Relaxed structures from a DFT study of a free-standing (110) film of 7 cation layers cut from cubic (Fm-3m) ZrO2; bare

They can include metastable forms, forms that only their symmetry keeps from distorting, and reference structures, such as a clean host or a free molecule. Many lattices were held, and may come from another functional. Learned potentials proposed many of the starting structures, and made any amorphous part.

A film (28 O and 14 Zr atoms), relaxed in r2SCAN+rVV10:
42
Lattice="5.0797 0 0 0 7.1838 0 0 0 26.1" pbc="T T F"
O 0.742 5.334 6.983
O 3.593 1.502 7.312
O 0.937 1.862 7.597
Zr 4.977 3.716 7.716
Zr 4.869 7.109 7.736
O 3.543 5.415 7.777
Zr 2.412 1.758 8.967
O 1.175 3.842 9.329
O 1.201 6.95 9.253
O 3.727 3.351 9.398
O 3.761 0.188 9.539
Zr 2.65 5.379 9.543
O 1.532 1.75 10.949
O 4.155 5.335 10.923
Zr 0.123 3.569 11.247
Zr 0.119 7.182 11.245
O 1.507 5.446 11.422
O 4.185 1.817 11.569
Zr 2.622 1.798 12.855
O 1.267 3.374 13.04
O 3.835 6.944 12.977
O 1.256 0.252 13.124
O 3.824 3.824 13.061
Zr 2.468 5.4 13.247
O 0.906 5.38 14.533
O 3.585 1.752 14.679
Zr 4.972 0.015 14.855
Zr 4.968 3.627 14.852
O 0.938 1.862 15.176
O 3.559 5.448 15.151
Zr 2.441 1.819 16.558
O 1.331 7.009 16.563
O 1.364 3.843 16.7
O 3.891 0.247 16.847
O 3.916 3.357 16.772
Zr 2.678 5.437 17.132
O 1.551 1.781 18.324
Zr 0.221 0.088 18.364
Zr 0.116 3.486 18.384
O 4.147 5.336 18.506
O 1.489 5.682 18.785
O 4.352 1.866 19.117

A film (28 O and 14 Zr atoms), relaxed in r2SCAN+rVV10 with its symmetry held:
42
Lattice="5.0797 0 0 0 7.1838 0 0 0 24.8" pbc="T T F"
O 1.224 1.796 6.98
O 3.856 1.796 6.98
O 1.224 5.388 6.98
O 3.856 5.388 6.98
Zr 0 0 7.229
Zr 0 3.592 7.229
Zr 2.54 1.796 8.627
Zr 2.54 5.388 8.627
O 1.279 0 8.804
O 3.801 0 8.804
O 1.279 3.592 8.804
O 3.801 3.592 8.804
O 1.267 1.796 10.598
O 3.813 1.796 10.598
O 1.267 5.388 10.598
O 3.813 5.388 10.598
Zr 0 0 10.661
Zr 0 3.592 10.661
O 1.269 0 12.4
O 3.81 0 12.4
Zr 2.54 1.796 12.4
O 1.269 3.592 12.4
O 3.81 3.592 12.4
Zr 2.54 5.388 12.4
Zr 0 0 14.139
Zr 0 3.592 14.139
O 1.267 1.796 14.202
O 3.813 1.796 14.202
O 1.267 5.388 14.202
O 3.813 5.388 14.202
O 1.279 0 15.996
O 3.801 0 15.996
O 1.279 3.592 15.996
O 3.801 3.592 15.996
Zr 2.54 1.796 16.173
Zr 2.54 5.388 16.173
Zr 0 0 17.571
Zr 0 3.592 17.571
O 1.224 1.796 17.82
O 3.856 1.796 17.82
O 1.224 5.388 17.82
O 3.856 5.388 17.82

A film (28 O and 14 Zr atoms), relaxed in r2SCAN+rVV10:
42
Lattice="5.0797 0 0 0 7.1838 0 0 0 25" pbc="T T F"
O 1.307 1.8 6.985
O 3.951 1.798 7.031
O 1.306 5.392 6.985
O 3.951 5.39 7.031
Zr 0.171 0.004 7.286
Zr 0.172 3.595 7.286
Zr 2.675 1.799 8.624
Zr 2.674 5.391 8.624
O 1.483 0.004 8.856
O 4.004 0.003 8.86
O 1.483 3.596 8.856
O 4.004 3.595 8.859
O 3.404 1.799 10.644
O 3.404 5.39 10.645
Zr 4.955 0.004 10.768
O 0.857 1.8 10.765
Zr 4.954 3.596 10.768
O 0.857 5.392 10.764
O 1.323 0.003 12.496
O 3.847 0.003 12.499
Zr 2.383 1.8 12.499
O 1.323 3.596 12.496
O 3.847 3.594 12.499
Zr 2.383 5.391 12.499
Zr 4.959 0.004 14.226
O 0.861 1.8 14.228
Zr 4.959 3.596 14.226
O 0.86 5.392 14.228
O 3.408 1.798 14.353
O 3.408 5.39 14.352
O 1.499 0.004 16.141
O 4.02 0.002 16.139
O 1.499 3.596 16.141
O 4.02 3.594 16.139
Zr 2.691 1.799 16.376
Zr 2.691 5.391 16.376
Zr 0.191 0.004 17.711
Zr 0.19 3.596 17.711
O 1.327 1.8 18.015
O 3.972 1.798 17.966
O 1.328 5.392 18.015
O 3.972 5.39 17.966
